Relaxed point defects in Cd3BeSe4 (I-42m)

Each is one defect in a periodic cell, named by the atoms that it adds and removes. Nearby atoms may have rearranged, and its site needn't be the most stable one. Unless it was free, the lattice is the bulk crystal's, which may come from another functional.

One Se vacancy (Be6Cd18Se23, charge +2), relaxed in r2SCAN:
47
Lattice="2.9478 -8.8435 -5.8341 2.9478 8.8435 -5.8341 8.8435 -2.9478 5.8341" pbc="T T T"
Cd 5.901 -3.007 -8.729
Se 7.199 -4.638 -7.163
Se 4.609 -1.282 -7.186
Se 10.404 -1.293 -7.111
Se 4.63 4.518 -7.123
Be 5.883 -5.909 -5.868
Cd 8.803 -3.026 -5.836
Be 5.533 -0.358 -5.477
Se 4.654 -4.535 -4.561
Se 13.026 -1.355 -4.575
Se 4.542 7.126 -4.574
Se 7.228 -7.144 -4.545
Se 10.508 -4.581 -4.522
Se 7.21 -1.302 -4.525
Se 4.584 1.304 -4.513
Se 10.487 1.283 -4.504
Se 7.179 4.581 -4.502
Cd 6.232 -9.132 -3.284
Cd 2.673 -5.558 -3.304
Cd 8.904 -5.911 -2.919
Cd 5.889 -2.927 -2.864
Cd 11.726 -2.926 -2.886
Cd 2.908 0 -2.89
Cd 8.815 0.024 -2.886
Cd 5.927 2.896 -2.885
Cd 11.82 2.935 -2.862
Cd 8.831 5.908 -2.851
Se 7.645 -4.179 -1.372
Se 10.142 -7.565 -1.308
Se 4.246 -1.63 -1.293
Se 10.131 -1.616 -1.296
Se 1.628 1.658 -1.308
Se 7.572 1.663 -1.284
Se 10.151 4.239 -1.31
Cd 11.766 -5.871 -0.054
Be 8.823 -8.83 -0.035
Be 2.974 -2.962 -0.034
Be 8.872 -2.912 0.026
Cd 5.945 0.006 -0.018
Cd 11.744 -0.004 0.009
Be 8.867 2.964 0.026
Cd 6.272 -5.523 0.35
Se 10.141 -4.262 1.323
Se 7.52 -1.672 1.333
Se 10.141 1.652 1.327
Cd 8.833 -0.011 2.9
Cd 8.848 -2.943 5.782

One Se vacancy (Be6Cd18Se23, charge -2), relaxed in r2SCAN:
47
Lattice="2.9478 -8.8435 -5.8341 2.9478 8.8435 -5.8341 8.8435 -2.9478 5.8341" pbc="T T T"
Cd 5.944 0 -11.534
Cd 5.958 -2.839 -8.843
Cd 5.986 1.837 -7.691
Se 7.172 -4.576 -7.218
Se 4.414 -1.446 -7.169
Se 10.454 -1.252 -7.222
Se 4.772 4.528 -7.166
Be 5.582 0.012 -5.962
Cd 8.792 -2.878 -5.939
Be 5.879 -5.835 -5.814
Be 11.793 -0.077 -5.798
Be 5.885 5.902 -5.778
Cd 2.95 -3.161 -5.736
Se 7.104 -1.166 -4.694
Se 7.212 -7.188 -4.583
Se 10.466 -4.543 -4.61
Se 7.298 4.489 -4.649
Se 4.48 1.304 -4.496
Se 10.51 1.311 -4.543
Se 4.538 -4.775 -4.391
Se 13.206 -1.222 -4.443
Se 4.784 7.353 -4.376
Cd 5.861 -2.949 -3.084
Cd 8.829 -5.849 -2.971
Cd 11.809 -2.903 -3.008
Cd 8.82 0.012 -3.007
Cd 5.914 2.968 -2.984
Cd 8.817 5.864 -2.951
Cd 2.875 -0.03 -2.872
Cd 11.875 2.841 -2.879
Cd 5.873 -8.056 -2.345
Se 7.622 -4.085 -1.419
Se 10.179 -1.583 -1.353
Se 10.073 -7.559 -1.345
Se 4.269 -1.668 -1.338
Se 1.623 1.673 -1.308
Se 7.543 1.653 -1.35
Se 10.212 4.265 -1.323
Cd 5.922 -6.038 -0.463
Cd 11.817 0.104 -0.071
Be 8.898 -2.904 -0.032
Cd 5.882 -0.008 -0.022
Be 8.854 2.991 -0.048
Se 10.142 -4.288 1.291
Se 7.562 -1.639 1.301
Se 10.134 1.698 1.296
Cd 8.837 0.029 2.918

One Se vacancy (Be6Cd18Se23, charge -1, atomic moments summing to 0.5 μB), relaxed in r2SCAN:
47
Lattice="2.9478 -8.8435 -5.8341 2.9478 8.8435 -5.8341 8.8435 -2.9478 5.8341" pbc="T T T"
Cd 5.906 -0.002 -11.569
Cd 5.994 -2.898 -8.812
Cd 6.343 2.475 -8.482
Cd 8.417 0.562 -8.418
Se 10.342 -1.159 -7.266
Se 7.217 -4.597 -7.182
Se 4.545 -1.353 -7.153
Se 4.775 4.47 -7.231
Cd 8.886 -2.925 -5.935
Be 5.925 -5.864 -5.815
Be 11.722 -0.021 -5.843
Be 5.91 5.854 -5.813
Be 5.543 -0.335 -5.53
Se 10.526 -4.552 -4.551
Se 10.449 1.336 -4.579
Se 7.278 4.514 -4.626
Se 7.168 -7.193 -4.498
Se 4.584 -4.627 -4.492
Se 7.204 -1.289 -4.539
Se 13.126 -1.217 -4.505
Se 4.583 1.308 -4.512
Se 4.722 7.286 -4.461
Cd 8.842 -5.854 -2.959
Cd 11.814 -2.861 -2.956
Cd 5.907 -2.994 -2.906
Cd 2.9 0 -2.869
Cd 8.875 0.062 -2.92
Cd 11.831 2.84 -2.907
Cd 5.984 2.982 -2.939
Cd 8.753 5.915 -2.927
Se 10.103 -7.56 -1.352
Se 7.6 -4.211 -1.316
Se 4.259 -1.651 -1.314
Se 10.16 -1.616 -1.307
Se 7.548 1.648 -1.278
Se 1.642 1.676 -1.292
Se 10.183 4.273 -1.35
Cd 5.743 -6.139 -0.459
Cd 11.833 0.064 -0.095
Cd 11.733 -5.993 0.039
Be 8.853 -2.928 0.011
Cd 5.861 0.002 0.047
Be 8.89 2.99 -0.024
Se 10.141 -4.261 1.329
Se 7.541 -1.644 1.332
Se 10.186 1.677 1.297
Cd 8.864 0.02 2.907

One Be vacancy (Be5Cd18Se24, charge -2), relaxed in r2SCAN:
47
Lattice="2.9478 -8.8435 -5.8341 2.9478 8.8435 -5.8341 8.8435 -2.9478 5.8341" pbc="T T T"
Cd 5.874 -0.006 -11.608
Cd 5.808 -2.909 -8.727
Se 10.483 -1.303 -7.152
Se 7.184 -4.562 -7.141
Se 4.591 -1.29 -7.144
Se 7.202 1.309 -7.148
Se 4.602 4.593 -7.143
Be 5.889 -5.855 -5.835
Be 11.773 -0.014 -5.817
Cd 8.802 -2.906 -5.75
Cd 3.004 2.925 -5.737
Se 7.216 -7.195 -4.567
Se 10.483 -4.611 -4.559
Se 4.593 -4.554 -4.539
Se 7.203 -1.294 -4.52
Se 13.073 -1.29 -4.484
Se 4.599 1.3 -4.516
Se 10.482 1.298 -4.516
Se 7.198 4.588 -4.526
Se 4.604 7.192 -4.497
Cd 5.868 -8.761 -2.893
Cd 3.036 -5.909 -2.896
Cd 8.84 -5.895 -2.931
Cd 11.807 -3.028 -2.885
Cd 5.983 -2.921 -2.944
Cd 8.843 -0.108 -2.938
Cd 2.98 0.083 -2.935
Cd 5.805 2.935 -2.945
Cd 11.804 2.92 -2.921
Cd 8.816 5.891 -2.919
Se 7.558 1.651 -1.371
Se 10.122 -7.558 -1.31
Se 7.575 -4.256 -1.285
Se 4.247 -1.655 -1.333
Se 10.184 -1.652 -1.272
Se 1.616 1.648 -1.275
Se 10.149 4.247 -1.316
Cd 5.868 -5.929 -0.091
Cd 11.813 -5.852 -0.109
Cd 5.916 -0.001 -0.069
Be 8.885 -2.952 0.02
Be 2.952 -2.94 0.004
Be 8.826 2.931 -0.025
Se 10.158 -4.256 1.339
Se 7.54 -1.653 1.31
Se 10.121 1.638 1.285
Cd 8.843 -0.002 2.921

One Be vacancy (Be5Cd18Se24, charge -1, atomic moments summing to 0.7 μB), relaxed in r2SCAN:
47
Lattice="2.9478 -8.8435 -5.8341 2.9478 8.8435 -5.8341 8.8435 -2.9478 5.8341" pbc="T T T"
Cd 5.881 0 -11.614
Cd 5.805 -2.894 -8.738
Se 7.178 -4.559 -7.157
Se 10.477 -1.296 -7.159
Se 4.595 -1.294 -7.109
Se 7.196 1.295 -7.109
Se 4.61 4.583 -7.144
Be 5.894 -5.859 -5.842
Cd 8.813 -2.909 -5.805
Be 11.775 -0.016 -5.823
Cd 2.997 2.931 -5.779
Be 5.893 5.899 -5.82
Se 7.211 -7.192 -4.565
Se 10.482 -4.603 -4.559
Se 4.589 -4.566 -4.541
Se 7.206 -1.299 -4.484
Se 13.078 -1.291 -4.48
Se 4.595 1.295 -4.489
Se 10.489 1.302 -4.521
Se 7.202 4.586 -4.528
Se 4.599 7.198 -4.492
Cd 5.858 -8.747 -2.897
Cd 3.043 -5.924 -2.895
Cd 8.843 -5.903 -2.939
Cd 11.828 -3.038 -2.897
Cd 5.93 -2.937 -2.926
Cd 8.86 -0.057 -2.928
Cd 2.962 0.05 -2.917
Cd 5.841 2.946 -2.934
Cd 11.804 2.927 -2.92
Cd 8.822 5.89 -2.923
Se 7.556 1.65 -1.354
Se 10.118 -7.563 -1.315
Se 7.577 -4.246 -1.306
Se 4.239 -1.658 -1.316
Se 10.188 -1.66 -1.292
Se 1.623 1.652 -1.285
Se 10.155 4.252 -1.315
Cd 5.878 -5.918 -0.095
Cd 11.795 -5.868 -0.103
Be 8.877 -2.946 0.012
Cd 5.909 -0.004 -0.049
Be 8.836 2.939 -0.036
Se 10.153 -4.257 1.329
Se 7.541 -1.652 1.307
Se 10.127 1.64 1.288
Cd 8.839 -0.003 2.917

One interstitial Se atom (Be6Cd18Se25, charge -2), loosely relaxed in r2SCAN:
49
Lattice="2.9478 -8.8435 -5.8341 2.9478 8.8435 -5.8341 8.8435 -2.9478 5.8341" pbc="T T T"
Cd 5.858 -2.871 -8.872
Se 7.116 -4.474 -7.232
Se 4.657 -1.249 -7.162
Se 7.299 1.294 -7.095
Se 4.606 4.596 -7.106
Se 10.349 -1.462 -6.641
Be 5.659 -5.666 -5.984
Be 5.927 0.036 -5.813
Be 5.893 5.92 -5.798
Cd 3.057 -2.847 -5.74
Be 11.829 0.012 -5.698
Cd 8.694 -3.104 -5.566
Se 6.82 -6.972 -4.842
Se 13.192 -1.307 -4.451
Se 4.614 1.362 -4.523
Se 7.234 4.652 -4.494
Se 4.627 7.274 -4.532
Se 10.461 -4.782 -4.445
Se 4.579 -4.477 -4.438
Se 7.097 -1.282 -4.4
Se 10.523 1.35 -4.402
Se 8.705 -8.992 -3.373
Cd 8.736 -6.277 -3.029
Cd 11.847 -3.049 -3.046
Cd 6.079 -8.851 -2.878
Cd 3.027 -5.902 -2.852
Cd 8.859 -0.03 -2.906
Cd 2.96 0.133 -2.86
Cd 5.89 3.029 -2.897
Cd 5.946 -2.987 -2.751
Se 1.481 1.81 -1.492
Se 7.681 -4.444 -1.433
Se 10.268 -1.725 -1.439
Se 7.546 1.665 -1.355
Se 4.195 -1.642 -1.328
Se 10.131 4.323 -1.302
Se 10.272 -7.453 -1.022
Be 9.08 -3.169 -0.154
Cd 5.856 0.025 -0.084
Cd 0.068 0.081 -0.062
Cd 5.967 -5.851 0.048
Cd 11.749 -0.013 -0.024
Be 8.846 2.954 -0.016
Se 7.767 -1.987 0.949
Se 10.095 1.619 1.284
Se 10.28 -4.245 1.377
Cd 8.512 -0.07 2.719
Cd 5.925 -2.762 2.927
Cd 8.883 -5.813 2.969

One interstitial Se atom (Be6Cd18Se25, charge -1, atomic moments summing to 0.7 μB), relaxed in r2SCAN:
49
Lattice="2.9478 -8.8435 -5.8341 2.9478 8.8435 -5.8341 8.8435 -2.9478 5.8341" pbc="T T T"
Cd 5.901 -2.879 -8.874
Cd 5.922 2.933 -8.66
Se 7.133 -4.506 -7.204
Se 4.662 -1.234 -7.222
Se 7.301 1.265 -7.154
Se 4.58 4.619 -7.116
Se 10.389 -1.373 -6.797
Cd 2.969 -8.764 -5.869
Be 5.738 -5.698 -5.887
Cd 3.166 -2.972 -5.918
Be 5.924 0.049 -5.852
Cd 8.72 -3.034 -5.658
Be 11.79 0.016 -5.682
Se 6.942 -6.929 -4.614
Se 4.584 1.343 -4.552
Se 7.223 4.667 -4.56
Se 7.113 -1.271 -4.46
Se 4.651 7.29 -4.535
Se 10.439 -4.693 -4.447
Se 4.568 -4.528 -4.425
Se 13.123 -1.296 -4.437
Se 10.493 1.353 -4.413
Cd 2.817 0.114 -2.981
Cd 5.859 3.057 -2.99
Cd 6.184 -8.892 -2.928
Cd 8.817 -6.152 -2.919
Cd 11.748 -2.969 -2.947
Cd 8.817 -0.002 -2.916
Cd 5.912 -2.934 -2.815
Cd 8.746 5.937 -2.8
Se 7.593 -4.32 -1.351
Se 4.133 -1.605 -1.42
Se 7.534 1.74 -1.406
Se 10.12 -1.67 -1.325
Se 1.587 1.789 -1.347
Se 10.124 4.252 -1.215
Se 10.169 -7.497 -1.091
Cd 5.55 0.359 -0.387
Be 8.995 -3.156 -0.055
Cd 5.924 -5.886 0.015
Be 2.934 -2.886 -0.001
Cd 11.745 0.009 -0.027
Be 8.822 2.956 0.041
Se 10.366 -4.436 1.224
Se 10.09 1.62 1.317
Se 8.197 -2.403 1.784
Se 6.071 -0.41 1.972
Cd 8.865 -5.786 2.948
Cd 8.639 0.038 2.857

One interstitial Cd atom (Be6Cd19Se24, charge +2), relaxed in r2SCAN:
49
Lattice="2.9478 -8.8435 -5.8341 2.9478 8.8435 -5.8341 8.8435 -2.9478 5.8341" pbc="T T T"
Cd 8.795 0.029 -8.732
Cd 6.034 -2.846 -8.587
Se 4.614 4.646 -7.162
Se 7.231 -4.607 -7.091
Se 4.556 -1.282 -7.121
Se 10.446 -1.232 -7.104
Se 7.167 1.325 -7.127
Cd 3.109 2.944 -5.887
Cd 2.958 -8.806 -5.807
Be 5.886 -5.875 -5.797
Cd 2.936 -2.948 -5.808
Cd 8.84 -2.903 -5.804
Be 5.887 0.022 -5.849
Be 5.884 5.917 -5.806
Se 7.159 -7.143 -4.455
Se 4.593 -4.575 -4.528
Se 10.466 -4.58 -4.517
Se 7.127 -1.313 -4.539
Se 13.123 -1.23 -4.535
Se 4.561 1.245 -4.514
Se 10.516 1.356 -4.527
Se 7.207 4.611 -4.538
Se 4.585 7.209 -4.509
Cd 11.955 -3.011 -3.07
Cd 8.815 0.026 -3.118
Cd 5.725 3.049 -3.069
Cd 2.975 -5.857 -2.908
Cd 8.84 -5.864 -2.893
Cd 5.88 -2.963 -2.909
Cd 2.912 -0.03 -2.904
Cd 8.647 5.814 -2.732
Se 10.173 -1.713 -1.393
Se 7.469 1.735 -1.372
Se 10.111 -7.499 -1.282
Se 7.521 -4.24 -1.31
Se 4.216 -1.676 -1.325
Se 1.699 1.629 -1.273
Se 10.163 4.273 -1.276
Be 8.841 -8.81 0.018
Cd 5.894 -5.898 -0.02
Be 8.825 -3.038 0.017
Cd 5.664 0.009 0.03
Cd 8.802 -0.004 0.009
Be 8.843 3.043 0.018
Se 10.133 -4.253 1.321
Se 7.461 -1.72 1.41
Se 10.197 1.709 1.395
Cd 8.833 -5.867 2.935
Cd 8.839 -0.008 3.13

One interstitial Be atom (Be7Cd18Se24, charge +2), relaxed in r2SCAN:
49
Lattice="2.9478 -8.8435 -5.8341 2.9478 8.8435 -5.8341 8.8435 -2.9478 5.8341" pbc="T T T"
Cd 5.883 0.007 -11.642
Cd 8.779 -0.019 -8.755
Cd 5.947 -2.959 -8.672
Se 4.555 -1.306 -7.161
Se 10.487 -1.254 -7.157
Se 4.642 4.624 -7.184
Se 7.242 -4.654 -7.145
Se 7.184 1.307 -7.141
Cd 8.873 -2.946 -5.871
Be 5.913 -0.017 -5.867
Be 5.889 -5.889 -5.813
Cd 3.194 2.936 -5.842
Be 5.896 5.887 -5.813
Se 4.599 -4.57 -4.55
Se 7.168 -1.36 -4.577
Se 7.143 -7.157 -4.457
Se 10.489 -4.592 -4.521
Se 13.094 -1.255 -4.527
Se 4.637 1.218 -4.481
Se 10.518 1.344 -4.546
Se 7.25 4.6 -4.525
Se 4.554 7.15 -4.52
Cd 8.835 -0.006 -3.137
Cd 11.863 -2.958 -2.995
Cd 5.892 2.957 -2.985
Cd 2.991 -5.886 -2.939
Cd 8.838 -5.874 -2.913
Cd 5.894 -2.968 -2.917
Cd 2.912 -0.028 -2.914
Cd 8.789 5.898 -2.853
Se 10.116 -7.497 -1.287
Se 7.558 -4.214 -1.318
Se 4.217 -1.689 -1.331
Se 1.68 1.611 -1.271
Se 10.149 4.26 -1.312
Se 10.098 -1.501 -1.242
Se 7.607 1.512 -1.232
Cd 5.92 -5.892 -0.055
Be 8.842 -8.821 -0.001
Cd 11.767 -5.881 0.032
Be 8.841 -2.963 0.001
Cd 5.651 0.023 0.007
Be 8.851 -0.006 -0.005
Be 8.851 2.999 0.004
Se 7.591 -1.493 1.237
Se 10.099 1.512 1.235
Se 10.115 -4.226 1.311
Cd 8.845 -5.884 2.924
Cd 8.846 0.001 3.125

Se in place of one Be atom (Be5Cd18Se25, charge +1, atomic moments summing to 0.6 μB), relaxed in r2SCAN:
48
Lattice="2.9478 -8.8435 -5.8341 2.9478 8.8435 -5.8341 8.8435 -2.9478 5.8341" pbc="T T T"
Cd 5.868 -2.981 -8.797
Se 7.433 1.547 -7.428
Se 4.506 -1.385 -7.235
Se 10.468 -1.324 -7.167
Se 4.596 4.602 -7.163
Se 7.137 -4.574 -7.131
Cd 8.923 -3.065 -5.922
Be 5.884 -5.914 -5.835
Cd 14.705 -2.961 -5.834
Be 11.752 -0.019 -5.846
Be 5.896 5.883 -5.833
Se 6.262 0.359 -5.532
Se 7.219 -7.2 -4.58
Se 4.578 -4.592 -4.568
Se 13.022 -1.338 -4.552
Se 4.564 7.155 -4.558
Se 10.488 -4.659 -4.536
Se 10.476 1.283 -4.528
Se 7.202 4.589 -4.533
Se 7.398 -1.565 -4.303
Se 4.358 1.516 -4.286
Cd 5.995 -8.952 -3.069
Cd 2.81 -5.807 -3.067
Cd 11.736 -2.983 -2.954
Cd 8.833 -5.937 -2.931
Cd 11.766 2.945 -2.922
Cd 5.785 -3.097 -2.814
Cd 2.807 -0.089 -2.816
Cd 8.948 0.001 -2.83
Cd 5.934 3.059 -2.821
Se 10.095 -7.59 -1.32
Se 7.627 -4.223 -1.328
Se 4.244 -1.653 -1.285
Se 10.208 -1.671 -1.266
Se 7.557 1.641 -1.34
Se 1.599 1.651 -1.28
Se 10.131 4.235 -1.316
Cd 11.733 -5.931 -0.05
Cd 11.713 0.114 -0.063
Cd 6.017 -5.79 0.044
Be 8.872 -2.927 0.023
Cd 5.933 -0.002 -0.03
Be 8.838 2.934 -0.014
Se 10.132 -4.278 1.305
Se 7.543 -1.658 1.299
Se 10.08 1.644 1.315
Cd 5.912 -2.954 2.906
Cd 8.814 -0.023 2.922

Cd in place of one Se atom (Be6Cd19Se23, charge +2), loosely relaxed in r2SCAN:
48
Lattice="2.9478 -8.8435 -5.8341 2.9478 8.8435 -5.8341 8.8435 -2.9478 5.8341" pbc="T T T"
Cd 5.917 -2.989 -8.764
Se 7.199 -4.624 -7.179
Se 4.583 -1.314 -7.175
Se 10.424 -1.293 -7.132
Se 4.633 4.54 -7.14
Cd 7.125 1.232 -6.989
Be 5.899 -5.897 -5.872
Cd 8.828 -3.024 -5.861
Be 5.477 -0.407 -5.447
Se 7.233 -7.144 -4.563
Se 4.651 -4.543 -4.567
Se 4.58 7.171 -4.551
Se 10.52 -4.575 -4.529
Se 7.219 -1.284 -4.545
Se 13.068 -1.323 -4.544
Se 4.588 1.314 -4.525
Se 10.476 1.279 -4.524
Se 7.186 4.566 -4.531
Cd 6.072 -8.937 -3.126
Cd 2.879 -5.745 -3.119
Cd 8.902 -5.902 -2.947
Cd 5.887 -2.936 -2.885
Cd 11.743 -2.917 -2.908
Cd 2.895 -0.001 -2.886
Cd 8.826 0.033 -2.872
Cd 5.939 2.913 -2.881
Cd 11.814 2.937 -2.899
Cd 8.836 5.901 -2.891
Se 7.644 -4.176 -1.391
Se 10.122 -7.571 -1.332
Se 4.249 -1.633 -1.311
Se 10.14 -1.623 -1.304
Se 1.634 1.668 -1.315
Se 7.562 1.66 -1.277
Se 10.159 4.247 -1.324
Be 8.829 -8.838 -0.027
Cd 11.729 -5.924 -0.025
Be 2.976 -2.958 -0.03
Be 8.865 -2.912 0.018
Cd 5.926 -0.007 -0.008
Cd 11.74 0.023 -0.013
Be 8.875 2.972 0.011
Cd 6.183 -5.625 0.182
Se 10.143 -4.253 1.31
Se 7.53 -1.663 1.321
Se 10.141 1.662 1.322
Cd 8.838 -0.004 2.893
Cd 8.848 -2.94 5.794

Cd in place of one Se atom (Be6Cd19Se23, charge -2), loosely relaxed in r2SCAN:
48
Lattice="2.9478 -8.8435 -5.8341 2.9478 8.8435 -5.8341 8.8435 -2.9478 5.8341" pbc="T T T"
Cd 5.911 -2.835 -8.765
Se 10.201 -1.066 -7.293
Se 7.234 -4.541 -7.249
Se 4.891 4.336 -7.211
Se 4.507 -1.318 -7.107
Cd 7.008 1.286 -6.654
Be 5.947 -5.779 -5.902
Cd 8.808 -2.849 -5.897
Be 11.633 -0.015 -5.9
Cd 3.086 2.966 -5.838
Be 5.948 5.774 -5.787
Be 5.631 -0.158 -5.528
Se 7.302 -7.1 -4.687
Se 12.97 -1.338 -4.675
Se 4.616 -4.494 -4.629
Se 10.526 -4.514 -4.605
Se 4.639 7.172 -4.585
Se 7.308 4.588 -4.492
Se 7.101 -1.406 -4.385
Se 10.576 1.272 -4.427
Se 4.427 1.221 -4.286
Cd 3.332 -6.403 -3.259
Cd 5.469 -8.263 -3.131
Cd 8.885 -5.838 -3
Cd 5.966 2.938 -2.979
Cd 11.795 -2.887 -2.902
Cd 8.851 -0.032 -2.947
Cd 5.885 -3.113 -2.782
Cd 11.953 2.761 -2.78
Cd 8.706 6.025 -2.816
Cd 2.812 -0.057 -2.701
Se 10.044 -7.583 -1.385
Se 10.155 4.227 -1.416
Se 7.763 -4.181 -1.29
Se 7.584 1.638 -1.325
Se 4.266 -1.704 -1.245
Se 10.201 -1.588 -1.238
Se 1.57 1.725 -1.236
Cd 6.076 -5.975 -0.239
Cd 11.672 -5.923 -0.098
Cd 5.952 -0.035 -0.025
Be 8.887 2.983 -0.044
Cd 11.745 5.829 0.012
Be 8.936 -2.914 0.092
Se 10.197 1.689 1.277
Se 10.141 -4.301 1.409
Se 7.554 -1.657 1.372
Cd 8.867 0.058 2.887

Cd in place of one Se atom (Be6Cd19Se23, charge +1, atomic moments summing to 0.5 μB), relaxed in r2SCAN:
48
Lattice="2.9478 -8.8435 -5.8341 2.9478 8.8435 -5.8341 8.8435 -2.9478 5.8341" pbc="T T T"
Cd 5.915 -2.976 -8.762
Se 7.191 -4.63 -7.176
Se 4.497 -1.399 -7.168
Se 10.413 -1.278 -7.128
Se 4.674 4.553 -7.139
Cd 7.142 1.275 -6.964
Cd 8.811 -3.006 -5.857
Be 5.888 -5.891 -5.849
Be 11.753 0.009 -5.828
Be 5.507 -0.353 -5.584
Se 7.189 -1.267 -4.562
Se 13.053 -1.338 -4.561
Se 7.227 -7.15 -4.548
Se 4.62 -4.577 -4.525
Se 10.509 -4.581 -4.538
Se 4.598 1.31 -4.536
Se 10.539 1.316 -4.487
Se 7.242 4.61 -4.521
Se 4.587 7.185 -4.543
Cd 6.012 -8.888 -3.073
Cd 2.891 -5.87 -3.057
Cd 8.881 -5.875 -2.92
Cd 5.903 -2.952 -2.881
Cd 11.748 -2.923 -2.906
Cd 2.919 0.006 -2.885
Cd 8.857 0.052 -2.915
Cd 5.963 2.958 -2.921
Cd 8.837 5.912 -2.887
Se 7.661 -4.148 -1.353
Se 10.099 -7.588 -1.33
Se 4.258 -1.632 -1.305
Se 10.151 -1.602 -1.304
Se 1.636 1.665 -1.304
Se 7.56 1.658 -1.295
Se 10.162 4.25 -1.321
Cd 6.056 -5.803 -0.072
Cd 11.698 -5.966 0.003
Be 2.999 -2.961 0.012
Be 8.885 -2.897 0.031
Cd 5.926 -0.003 -0.007
Cd 11.779 0.034 -0.033
Be 8.871 2.969 0
Se 10.156 -4.243 1.328
Se 7.539 -1.647 1.33
Se 10.15 1.66 1.31
Cd 8.845 0.009 2.903
Cd 8.887 -5.902 2.954
Cd 8.847 -2.946 5.816

Cd in place of one Se atom (Be6Cd19Se23, charge -1, atomic moments summing to 0.5 μB), loosely relaxed in r2SCAN:
48
Lattice="2.9478 -8.8435 -5.8341 2.9478 8.8435 -5.8341 8.8435 -2.9478 5.8341" pbc="T T T"
Cd 5.907 -2.878 -8.767
Se 10.21 -1.028 -7.295
Se 7.239 -4.544 -7.229
Se 4.889 4.301 -7.24
Se 4.568 -1.282 -7.118
Cd 7.133 1.325 -6.65
Be 5.955 -5.797 -5.902
Cd 8.851 -2.857 -5.917
Be 11.668 0.016 -5.912
Cd 3.047 2.976 -5.861
Be 5.928 5.77 -5.846
Be 5.672 -0.193 -5.498
Se 12.985 -1.333 -4.679
Se 4.577 7.123 -4.652
Se 7.26 -7.129 -4.649
Se 4.622 -4.513 -4.631
Se 10.514 -4.529 -4.584
Se 7.156 -1.4 -4.394
Se 10.596 1.268 -4.405
Se 7.251 4.664 -4.431
Se 4.479 1.25 -4.347
Cd 3.349 -6.419 -3.28
Cd 5.406 -8.41 -3.22
Cd 8.858 -5.856 -2.985
Cd 11.793 -2.89 -2.917
Cd 8.86 -0.017 -2.912
Cd 5.961 2.938 -2.947
Cd 5.874 -3.088 -2.808
Cd 2.835 -0.048 -2.764
Cd 11.974 2.785 -2.773
Cd 8.737 6.067 -2.796
Se 10.091 -7.548 -1.371
Se 10.137 4.22 -1.43
Se 7.664 -4.233 -1.272
Se 4.251 -1.696 -1.272
Se 7.57 1.636 -1.309
Se 1.597 1.71 -1.268
Se 10.181 -1.624 -1.248
Cd 11.716 -5.892 -0.061
Cd 5.921 -0.032 -0.02
Be 8.876 2.982 -0.037
Cd 11.731 5.841 -0.043
Cd 6.035 -5.858 0.09
Be 8.89 -2.935 0.067
Se 10.184 1.68 1.275
Se 10.13 -4.293 1.384
Se 7.544 -1.654 1.353
Cd 8.862 0.044 2.881

Be in place of one Se atom (Be7Cd18Se23, charge +2), relaxed in r2SCAN:
48
Lattice="2.9478 -8.8435 -5.8341 2.9478 8.8435 -5.8341 8.8435 -2.9478 5.8341" pbc="T T T"
Cd 6.036 -2.954 -8.88
Cd 8.416 0.331 -8.67
Cd 6.285 2.535 -8.616
Se 4.784 4.536 -7.273
Se 7.213 -4.628 -7.231
Se 4.792 -1.196 -7.187
Se 10.247 -1.105 -7.215
Be 5.621 0.834 -6.972
Cd 8.906 -3.025 -5.963
Be 5.941 -5.895 -5.87
Be 11.711 0.007 -5.889
Be 5.609 -0.692 -5.231
Se 4.904 1.315 -4.856
Se 10.529 -4.589 -4.551
Se 13.113 -1.206 -4.573
Se 4.618 7.308 -4.601
Se 7.132 -7.191 -4.491
Se 4.601 -4.674 -4.5
Se 10.473 1.296 -4.48
Se 7.193 4.686 -4.54
Se 7.32 -1.519 -4.371
Cd 11.739 -2.826 -3.059
Cd 8.87 -5.921 -2.992
Cd 2.946 0.007 -2.922
Cd 6.011 2.968 -2.946
Cd 5.866 -3.105 -2.804
Cd 8.837 0.023 -2.829
Se 10.101 -7.599 -1.387
Se 4.298 -1.595 -1.351
Se 1.692 1.681 -1.379
Se 10.119 4.305 -1.415
Se 7.691 -4.234 -1.323
Se 10.229 -1.62 -1.286
Se 7.528 1.658 -1.277
Cd 11.766 0.217 -0.186
Be 2.951 -2.885 -0.077
Be 8.895 -2.891 0.003
Be 8.887 3.009 -0.049
Cd 5.876 0.026 0.07
Cd 11.593 -6.16 0.199
Cd 6.217 -5.553 0.352
Se 10.203 -4.225 1.296
Se 7.554 -1.643 1.305
Se 10.163 1.71 1.285
Cd 8.884 0.01 2.859
Cd 8.92 -5.903 2.96
Cd 5.802 -2.754 2.969
Cd 8.799 -2.893 5.751

Be in place of one Se atom (Be7Cd18Se23, charge +4), relaxed in r2SCAN:
48
Lattice="2.9478 -8.8435 -5.8341 2.9478 8.8435 -5.8341 8.8435 -2.9478 5.8341" pbc="T T T"
Cd 6.194 -3.266 -8.959
Se 5.864 0.462 -7.576
Se 10.374 -1.347 -7.24
Se 4.69 4.215 -7.088
Se 7.229 -4.575 -7.045
Be 5.053 2.109 -6.438
Be 5.89 -5.949 -5.878
Cd 8.894 -2.947 -5.778
Be 5.969 5.767 -5.836
Be 5.955 0.044 -5.459
Se 13.036 -1.322 -4.812
Se 4.564 7.1 -4.701
Se 7.177 -7.19 -4.552
Se 4.67 -4.558 -4.578
Se 10.583 -4.531 -4.485
Se 7.206 -1.347 -4.465
Se 10.442 1.151 -4.543
Se 7.214 4.494 -4.497
Se 4.583 1.409 -4.415
Cd 2.944 -5.972 -3.307
Cd 6.012 -9.05 -3.207
Cd 8.871 -5.871 -3.037
Cd 11.912 -2.813 -3.005
Cd 5.891 -2.964 -2.853
Cd 11.776 2.757 -2.929
Cd 8.872 5.852 -2.893
Cd 2.856 -0.16 -2.82
Cd 8.829 -0.071 -2.818
Cd 6.014 2.972 -2.712
Se 10.01 -7.628 -1.471
Se 7.634 -4.25 -1.389
Se 1.672 1.631 -1.359
Se 10.182 4.123 -1.371
Se 10.226 -1.777 -1.298
Se 4.249 -1.732 -1.28
Se 7.588 1.574 -1.207
Be 8.73 -8.873 -0.177
Be 8.865 -3.031 0.001
Cd 5.895 -0.057 0.039
Be 8.846 2.985 0.019
Cd 11.363 0.091 0.072
Cd 11.461 -6.308 0.19
Cd 6.267 -5.637 0.296
Se 10.165 -4.368 1.329
Se 7.553 -1.754 1.276
Se 10.005 1.732 1.493
Cd 8.777 -0.144 2.921
Cd 8.832 -2.993 5.653
